Relaxed surfaces of Sc5AsTe5 (C2/m)

Miller indices refer to the conventional cell with roughly a = 12.9 Å, b = 5.8 Å, c = 8.2 Å, beta = 108.8°. A slab's termination, or an adsorbate's site, needn't be the most stable one. Unless it was free, the lattice is the bulk crystal's, which may come from another functional.

A (010) slab (4 As, 20 Sc and 20 Te atoms), relaxed in r2SCAN+rVV10:
44
Lattice="8.1256 0 0 -4.0123 12.1925 0 0 0 23.5694" pbc="T T F"
Te -2.006 6.096 6.924
Te 2.025 2.092 7.244
Te 2.089 10.1 7.244
Te 6.165 2.146 7.273
Te -2.052 10.047 7.273
As 2.057 6.096 7.568
Sc 0 0 7.744
Sc 0.115 4.211 7.671
Sc 3.976 4.185 7.673
Sc 0.138 8.008 7.673
Sc 3.998 7.982 7.671
Te 4.063 0 10.177
Sc 1.941 1.918 10.202
Sc 6.192 1.887 10.204
Sc -2.079 10.306 10.204
Sc 2.173 10.275 10.202
As 0 0 10.371
Te 4.107 4.03 10.43
Sc 2.057 6.096 10.438
Te 0.007 8.163 10.43
Te -0.057 4.109 10.451
Te 4.17 8.084 10.451
Sc 0 0 13.131
Te 2.114 1.988 13.119
Te 6.075 2.066 13.14
Te -1.962 10.126 13.14
Te 2 10.205 13.119
As 2.057 6.096 13.199
Sc 0.116 4.178 13.367
Sc 3.99 4.209 13.366
Te -2.006 6.096 13.392
Sc 0.123 7.983 13.366
Sc 3.997 8.014 13.367
Sc 2.057 6.096 15.826
Sc 1.942 1.886 15.898
Sc 6.207 1.912 15.897
Sc -2.093 10.281 15.897
Sc 2.171 10.307 15.898
As 0 0 16.001
Te 0.032 4.004 16.325
Te 4.017 3.95 16.297
Te 0.096 8.242 16.297
Te 4.081 8.188 16.325
Te 4.063 0 16.646

A (20-1) slab (2 As, 10 Sc and 10 Te atoms), relaxed in r2SCAN+rVV10 with the first 11 atoms held:
22
Lattice="5.7796 0 0 2.8898 8.6021 0 0 0 23.7417" pbc="T T F"
Sc 0 0 10.494
As 2.89 0 10.494
Sc 2.89 2.685 10.533
Te 5.78 2.906 10.459
Te 2.89 5.696 10.529
Sc 5.78 5.917 10.455
Sc 2.89 0.008 13.209
Te 5.78 0.057 13.393
Te 2.89 2.866 13.374
Te 5.78 5.676 13.354
Sc 2.89 5.724 13.539
Te 5.78 0.068 7.502
Te 2.89 2.819 7.501
Te 5.78 5.761 7.542
Sc 5.78 2.97 7.689
Sc 5.78 8.551 7.912
Sc 2.89 3.087 16.128
Sc 5.78 5.705 16.138
Sc 2.89 8.389 16.147
As 2.89 5.741 16.29
Te 2.89 0.024 16.457
Te 5.78 2.845 16.805
